Relaxed structures: I4/mcm Ta2B(101) on P21/m MoTe2(001)

6 cells of Ta2B(101) on 6 of MoTe2(001), with [1-3-1] along [1-20]; the film is strained by +1.9% and −0.1% in the plane and −0.3% along its normal. The learned potential PET-MAD placed the film on the substrate, for up to three pairs of terminations. DFT then relaxed up to 6 Å on each side of the interface, with the rest of the substrate held and the rest of the film rigid, and the same atoms of each slab alone.

The interface (42 B, 24 Mo, 84 Ta and 48 Te atoms), relaxed in r2SCAN+rVV10:
198
Lattice="6.9945 6.3308 0 -6.9945 12.6615 0 0 0 38.4" pbc="T T F"
Te -0.874 3.628 6.869
Te 2.623 3.628 6.869
Te -4.371 9.959 6.869
Te -0.874 9.959 6.869
Te 2.623 9.959 6.869
Te -0.874 16.29 6.869
Te -2.623 6.771 7.442
Te 0.874 6.771 7.442
Te 4.371 6.771 7.442
Te -6.12 13.102 7.442
Te -2.623 13.102 7.442
Te 0.874 13.102 7.442
Mo 0.876 4.297 8.818
Mo 4.373 4.297 8.818
Mo -2.622 10.628 8.818
Mo 0.876 10.628 8.818
Mo 4.373 10.628 8.818
Mo 0.876 16.959 8.818
Mo -0.877 2.01 9.021
Mo -4.374 8.34 9.021
Mo -0.877 8.34 9.021
Mo 2.621 8.34 9.021
Mo -4.374 14.671 9.021
Mo -0.877 14.671 9.021
Te -0.881 5.863 10.368
Te 2.616 5.863 10.368
Te 6.113 5.863 10.368
Te -4.378 12.194 10.368
Te -0.881 12.194 10.368
Te 2.616 12.194 10.368
Te 0.874 2.672 10.971
Te -2.623 9.003 10.971
Te 0.874 9.003 10.971
Te 4.372 9.003 10.971
Te -2.623 15.334 10.971
Te 0.874 15.334 10.971
Te 0.768 5.204 13.949
Te 4.397 5.259 13.921
Te -2.691 5.441 13.961
Te 0.834 11.689 13.954
Te -6.068 11.49 14.053
Te -2.636 11.463 14.106
Te 2.567 8.444 14.389
Te -4.406 14.767 14.369
Te -0.99 2.011 14.564
Te -4.315 8.538 14.64
Te -0.904 8.343 14.674
Te -0.832 14.701 14.664
Mo 2.591 10.929 15.827
Mo -1.073 4.535 15.882
Mo 2.611 4.656 15.855
Mo -0.743 10.868 15.947
Mo -0.925 17.271 15.928
Mo 1.013 6.847 16.033
Mo 4.051 6.864 16.044
Mo -6.003 13.274 16.031
Mo -2.874 13.256 16.034
Mo -4.398 10.966 16.134
Mo 1.142 13.279 16.141
Mo -2.746 6.94 16.251
Te 0.804 3.068 17.305
Te -2.686 15.721 17.344
Te 1.008 9.226 17.422
Te 4.169 9.291 17.41
Te -0.923 12.754 17.74
Te 0.856 15.744 17.772
Te 6.044 6.429 17.864
Te -2.552 9.448 17.872
Te -0.702 6.056 17.99
Te -4.457 12.935 18.14
Te 2.557 12.26 18.189
Te 2.867 5.889 18.661
Ta 0.088 2.809 20.04
Ta -2.41 7.149 19.983
Ta 2.308 8.315 19.991
Ta -4.578 10.947 20.003
Ta -2.343 16.545 20.035
Ta 0.11 12.3 20.158
Ta 0.574 5.829 20.568
Ta 5.222 6.85 20.579
B 0.059 8.121 20.64
B 4.763 9.133 20.633
Ta -1.794 10.014 20.633
Ta -4.108 14.274 20.638
Ta 0.523 15.286 20.622
B 2.352 3.851 20.657
Ta 2.889 11.108 20.695
B -2.25 12.278 20.672
B 2.333 13.431 20.746
B 0.094 17.586 20.662
Ta -1.607 4.688 21.868
Ta 3.033 5.758 21.921
Ta -3.969 8.923 21.927
Ta 0.687 9.978 21.903
Ta -6.277 13.125 21.874
Ta -1.65 14.178 21.88
B 1.188 7.592 22.046
B -1.138 2.292 22.092
B 3.511 3.389 22.085
B -3.472 6.547 22.099
B -5.797 10.734 22.088
B -1.148 11.782 22.119
Ta 1.121 3.347 22.524
Ta -1.194 7.546 22.495
Ta 3.478 8.619 22.509
Ta -3.537 11.782 22.51
Ta -1.184 17.053 22.518
Ta 1.128 12.847 22.589
Ta 0.616 5.777 23.711
Ta 5.285 6.812 23.718
Ta -1.724 9.977 23.722
Ta 2.964 11.037 23.718
Ta -4.05 14.207 23.72
Ta 0.605 15.265 23.736
B 0.5 1.559 24.103
B -1.824 5.782 24.099
B 2.841 6.836 24.104
B -4.16 10.003 24.119
B 0.513 11.043 24.137
B -1.841 15.275 24.103
Ta -1.245 3.402 24.34
Ta 1.091 8.673 24.335
Ta -5.906 11.846 24.34
Ta 3.422 4.456 24.351
Ta -3.569 7.63 24.358
Ta -1.252 12.894 24.354
Ta 1.26 3.344 25.586
Ta -1.071 7.565 25.586
Ta 3.592 8.62 25.586
Ta -3.403 11.785 25.586
Ta 1.26 12.84 25.586
Ta -1.071 17.061 25.586
B -0.438 5.169 25.893
B 4.225 6.224 25.893
B -2.769 9.39 25.893
B 1.894 10.445 25.893
B -5.101 13.61 25.893
B -0.438 14.665 25.893
Ta 1.753 6.288 26.206
Ta 6.416 7.343 26.206
Ta -0.579 10.508 26.206
Ta 4.084 11.563 26.206
Ta -2.91 14.729 26.206
Ta 1.753 15.784 26.206
Ta -1.208 3.382 27.449
Ta 3.455 4.437 27.449
Ta -3.539 7.602 27.449
Ta 1.124 8.657 27.449
Ta -5.871 11.823 27.449
Ta -1.208 12.878 27.449
B 0.904 4.542 27.637
B 5.567 5.597 27.637
B -1.428 8.763 27.637
B 3.235 9.818 27.637
B -3.759 12.983 27.637
B 0.904 14.038 27.637
Ta 1.637 2.155 28.07
Ta -0.694 6.375 28.07
Ta 3.968 7.431 28.07
Ta -3.026 10.596 28.07
Ta 1.637 11.651 28.07
Ta -0.694 15.872 28.07
Ta -0.477 0.883 29.258
Ta -2.809 5.103 29.258
Ta 1.854 6.158 29.258
Ta -5.14 9.324 29.258
Ta -0.477 10.379 29.258
Ta -2.809 14.599 29.258
B 2.626 3.752 29.714
B 0.294 7.973 29.714
B 4.957 9.028 29.714
B -2.037 12.193 29.714
B 2.626 13.248 29.714
B 0.294 17.469 29.714
Ta 0.043 3.95 29.918
Ta 4.707 5.005 29.918
Ta -2.288 8.17 29.918
Ta 2.375 9.225 29.918
Ta -4.619 12.391 29.918
Ta 0.044 13.446 29.918
Ta 1.698 2.135 31.152
B -0.909 2.157 31.202
B -3.241 6.378 31.202
Ta -0.634 6.355 31.152
B 1.422 7.433 31.202
Ta 4.029 7.41 31.152
B -5.572 10.598 31.202
Ta -2.965 10.575 31.152
Ta 1.698 11.631 31.152
B -0.909 11.653 31.202
B -3.241 15.874 31.202
Ta -0.634 15.851 31.152
Ta 2.22 5.055 31.65
Ta -0.112 9.276 31.65
Ta 4.551 10.331 31.65
Ta -2.443 13.496 31.65
Ta 2.22 14.551 31.65
Ta -0.112 18.772 31.65

The strained slab of I4/mcm Ta2B(101) alone (42 B and 84 Ta atoms), relaxed in r2SCAN+rVV10:
126
Lattice="6.9945 6.3308 0 -6.9945 12.6615 0 0 0 25.6" pbc="T T F"
Ta 0.03 2.755 7.039
Ta -2.301 6.975 7.039
Ta 2.362 8.03 7.039
Ta -4.633 11.196 7.039
Ta 0.03 12.251 7.039
Ta -2.301 16.471 7.039
B 2.343 3.782 7.51
B 0.012 8.002 7.51
B 4.674 9.057 7.51
B -2.32 12.223 7.51
B 2.343 13.278 7.511
B 0.011 17.498 7.51
Ta 0.522 5.739 7.572
Ta 5.184 6.794 7.572
Ta -1.81 9.959 7.572
Ta 2.853 11.014 7.572
Ta -4.142 14.18 7.572
Ta 0.521 15.235 7.572
Ta -1.673 4.628 8.766
Ta 2.99 5.683 8.766
Ta -4.005 8.849 8.766
Ta 0.658 9.904 8.766
Ta -6.336 13.069 8.766
Ta -1.673 14.124 8.766
B -1.193 2.242 8.994
B 3.47 3.297 8.995
B -3.526 6.462 8.994
B 1.138 7.517 8.994
B -5.857 10.683 8.994
B -1.194 11.738 8.994
Ta 1.088 3.265 9.436
Ta -1.243 7.485 9.436
Ta 3.42 8.54 9.436
Ta -3.575 11.706 9.436
Ta 1.088 12.761 9.436
Ta -1.243 16.981 9.436
Ta 0.58 5.695 10.62
Ta 5.243 6.75 10.62
Ta -1.752 9.915 10.62
Ta 2.912 10.97 10.62
Ta -4.083 14.136 10.62
Ta 0.58 15.191 10.62
B 0.464 1.481 11.016
B -1.867 5.701 11.016
B 2.796 6.757 11.016
B -4.198 9.922 11.016
B 0.465 10.977 11.016
B -1.867 15.198 11.016
Ta -1.275 3.329 11.249
Ta 3.388 4.384 11.249
Ta -3.606 7.549 11.249
Ta 1.057 8.604 11.249
Ta -5.938 11.77 11.249
Ta -1.275 12.825 11.249
Ta 1.232 3.268 12.494
Ta -1.099 7.489 12.494
Ta 3.564 8.544 12.494
Ta -3.431 11.709 12.494
Ta 1.232 12.764 12.494
Ta -1.099 16.985 12.494
B -0.466 5.093 12.801
B 4.197 6.148 12.801
B -2.797 9.313 12.801
B 1.866 10.369 12.801
B -5.129 13.534 12.801
B -0.466 14.589 12.801
Ta 1.725 6.212 13.114
Ta 6.388 7.267 13.114
Ta -0.607 10.432 13.114
Ta 4.056 11.487 13.114
Ta -2.938 14.653 13.114
Ta 1.725 15.708 13.114
Ta -1.236 3.306 14.357
Ta 3.427 4.361 14.357
Ta -3.567 7.526 14.357
Ta 1.096 8.581 14.357
Ta -5.899 11.747 14.357
Ta -1.236 12.802 14.357
B 0.876 4.466 14.545
B 5.539 5.521 14.545
B -1.456 8.687 14.545
B 3.207 9.742 14.545
B -3.787 12.907 14.545
B 0.876 13.962 14.545
Ta 1.609 2.079 14.977
Ta -0.722 6.299 14.977
Ta 3.94 7.354 14.977
Ta -3.054 10.52 14.977
Ta 1.609 11.575 14.977
Ta -0.722 15.795 14.977
Ta 1.826 6.082 16.166
Ta 6.489 7.137 16.166
Ta -0.505 10.303 16.166
Ta 4.158 11.358 16.166
Ta -2.837 14.523 16.166
Ta 1.826 15.578 16.166
B 2.598 3.676 16.622
B 0.266 7.897 16.622
B 4.929 8.952 16.622
B -2.065 12.117 16.622
B 2.598 13.172 16.622
B 0.266 17.393 16.622
Ta 0.015 3.874 16.826
Ta 4.679 4.929 16.826
Ta -2.316 8.094 16.826
Ta 2.347 9.149 16.826
Ta -4.647 12.315 16.826
Ta 0.016 13.37 16.826
B -0.937 2.081 18.109
Ta 1.67 2.058 18.06
B -3.269 6.302 18.109
Ta -0.662 6.279 18.06
Ta 4.001 7.334 18.06
B 1.394 7.357 18.109
B -5.6 10.522 18.109
Ta -2.993 10.499 18.06
B -0.937 11.577 18.109
Ta 1.67 11.555 18.06
B -3.269 15.798 18.109
Ta -0.662 15.775 18.06
Ta 2.192 4.979 18.558
Ta -0.14 9.199 18.558
Ta 4.523 10.255 18.558
Ta -2.471 13.42 18.558
Ta 2.192 14.475 18.558
Ta -0.14 18.696 18.558

The interface (42 B, 24 Mo, 84 Ta and 48 Te atoms), relaxed in r2SCAN+rVV10:
198
Lattice="6.9945 6.3308 0 -6.9945 12.6615 0 0 0 38.4" pbc="T T F"
Te -2.618 5.041 6.878
Te 0.879 5.041 6.878
Te 4.376 5.041 6.878
Te -6.115 11.372 6.878
Te -2.618 11.372 6.878
Te 0.879 11.372 6.878
Te -0.872 1.897 7.448
Te -4.369 8.228 7.448
Te -0.872 8.228 7.448
Te 2.625 8.228 7.448
Te -4.369 14.559 7.448
Te -0.872 14.559 7.448
Mo -0.871 4.376 8.828
Mo 2.626 4.376 8.828
Mo -4.368 10.707 8.828
Mo -0.871 10.707 8.828
Mo 2.627 10.707 8.828
Mo -0.871 17.038 8.828
Mo -2.623 6.663 9.028
Mo 0.874 6.663 9.028
Mo 4.371 6.663 9.028
Mo -6.121 12.994 9.028
Mo -2.623 12.994 9.028
Mo 0.874 12.994 9.028
Te 0.875 2.803 10.377
Te -2.622 9.134 10.377
Te 0.875 9.134 10.377
Te 4.373 9.134 10.377
Te -2.622 15.465 10.377
Te 0.876 15.465 10.377
Te -0.874 5.999 10.977
Te 2.623 5.999 10.977
Te 6.12 5.999 10.977
Te -4.372 12.33 10.977
Te -0.874 12.33 10.977
Te 2.623 12.33 10.977
Te 2.593 3.417 13.917
Te -0.833 9.644 13.947
Te -0.772 16.126 13.939
Te -0.931 3.509 14.039
Te -4.303 9.562 13.954
Te 2.633 9.867 14.093
Te 4.407 6.563 14.359
Te -2.57 12.888 14.386
Te -2.681 6.463 14.63
Te -6.005 12.992 14.558
Te 0.829 6.631 14.65
Te 0.901 12.991 14.67
Mo 4.383 4.014 15.847
Mo -2.591 10.403 15.819
Mo 0.91 4.062 15.92
Mo 0.749 10.466 15.939
Mo 1.072 16.798 15.872
Mo 2.875 8.076 16.024
Mo 6.005 8.057 16.022
Mo -4.058 14.469 16.037
Mo -1.018 14.486 16.025
Mo -1.144 8.05 16.131
Mo 4.393 10.368 16.123
Mo -4.246 8.063 16.242
Te 2.684 5.612 17.333
Te 6.19 5.604 17.295
Te -4.172 12.04 17.4
Te -1.008 12.108 17.413
Te 0.923 8.574 17.726
Te -0.857 5.585 17.757
Te 0.948 2.243 17.86
Te 2.554 11.884 17.859
Te 0.704 15.275 17.978
Te 4.456 8.398 18.127
Te -2.555 9.072 18.18
Te -2.867 15.444 18.649
Ta 2.35 4.795 20.023
Ta 4.582 10.385 19.99
Ta -2.3 13.019 19.976
Ta 2.411 14.189 19.971
Ta -0.078 18.528 20.024
Ta -0.1 9.034 20.145
Ta 1.779 1.825 20.569
B -0.09 3.751 20.649
B 4.647 4.824 20.644
Ta -0.518 6.05 20.61
Ta 4.115 7.063 20.625
Ta 1.8 11.32 20.62
B -4.757 12.203 20.62
B -0.052 13.214 20.626
Ta -0.567 15.505 20.554
B -2.33 7.906 20.733
B 2.256 9.057 20.657
Ta -2.883 10.23 20.683
Ta -0.712 1.88 21.86
Ta -3.02 6.082 21.912
Ta 1.655 7.157 21.867
Ta -5.382 10.316 21.854
Ta -0.682 11.357 21.892
Ta -3.026 15.577 21.907
B -1.182 13.743 22.031
B -1.192 4.271 22.074
B 3.489 5.286 22.074
B -3.518 8.459 22.085
B 1.154 9.553 22.106
B -5.851 12.713 22.078
Ta 1.19 4.282 22.503
Ta 5.88 5.328 22.509
Ta 3.544 9.554 22.497
Ta -3.471 12.718 22.495
Ta 1.2 13.789 22.482
Ta -1.122 8.49 22.574
Ta 1.714 1.863 23.704
Ta -0.6 6.071 23.72
Ta 4.055 7.129 23.706
Ta -2.959 10.299 23.704
Ta 1.728 11.358 23.708
Ta -0.611 15.559 23.696
B 1.845 6.062 24.09
B 6.499 7.116 24.089
B -0.51 10.294 24.125
B 4.164 11.335 24.106
B -2.838 14.502 24.092
B 1.829 15.555 24.085
Ta -1.083 3.159 24.326
Ta 3.577 4.219 24.337
Ta -3.421 7.376 24.344
Ta 1.257 8.442 24.339
Ta -5.745 11.603 24.325
Ta -1.087 12.664 24.321
Ta 1.076 4.275 25.572
Ta 5.739 5.33 25.572
Ta -1.255 8.496 25.572
Ta 3.408 9.551 25.572
Ta -3.587 12.716 25.572
Ta 1.076 13.771 25.572
B 0.443 6.671 25.878
B 5.106 7.726 25.878
B -1.889 10.891 25.878
B 2.774 11.947 25.878
B -4.221 15.112 25.878
B 0.443 16.167 25.878
Ta 0.584 1.332 26.192
Ta -1.748 5.552 26.192
Ta 2.915 6.607 26.192
Ta -4.079 9.773 26.192
Ta 0.584 10.828 26.192
Ta -1.748 15.048 26.192
Ta -1.119 3.183 27.434
Ta 3.544 4.238 27.434
Ta -3.45 7.403 27.434
Ta 1.213 8.458 27.434
Ta -5.782 11.624 27.434
Ta -1.119 12.679 27.434
B 1.432 3.077 27.623
B -0.899 7.298 27.623
B 3.764 8.353 27.623
B -3.23 11.518 27.623
B 1.432 12.573 27.623
B -0.899 16.794 27.623
Ta 0.699 5.465 28.055
Ta 5.362 6.52 28.055
Ta -1.632 9.685 28.055
Ta 3.031 10.74 28.055
Ta -3.964 13.906 28.055
Ta 0.699 14.961 28.055
Ta 0.482 1.461 29.243
Ta -1.849 5.682 29.243
Ta 2.814 6.737 29.243
Ta -4.181 9.902 29.243
Ta 0.482 10.957 29.243
Ta -1.849 15.178 29.243
B -0.289 3.867 29.7
B 4.374 4.922 29.7
B -2.621 8.088 29.7
B 2.042 9.143 29.7
B -4.952 12.308 29.7
B -0.289 13.363 29.7
Ta 2.293 3.67 29.903
Ta -0.039 7.89 29.903
Ta 4.624 8.945 29.903
Ta -2.37 12.111 29.903
Ta 2.293 13.166 29.903
Ta -0.039 17.386 29.903
Ta 0.639 5.485 31.137
Ta 5.302 6.54 31.137
Ta -1.693 9.706 31.137
Ta 2.97 10.761 31.137
Ta -4.024 13.926 31.137
Ta 0.639 14.981 31.137
B -1.417 4.407 31.187
B 3.246 5.462 31.187
B -3.749 8.628 31.187
B 0.914 9.683 31.187
B -6.08 12.848 31.187
B -1.417 13.903 31.187
Ta 0.117 2.564 31.636
Ta -2.215 6.785 31.636
Ta 2.448 7.84 31.636
Ta -4.546 11.005 31.636
Ta 0.117 12.061 31.636
Ta -2.215 16.281 31.636
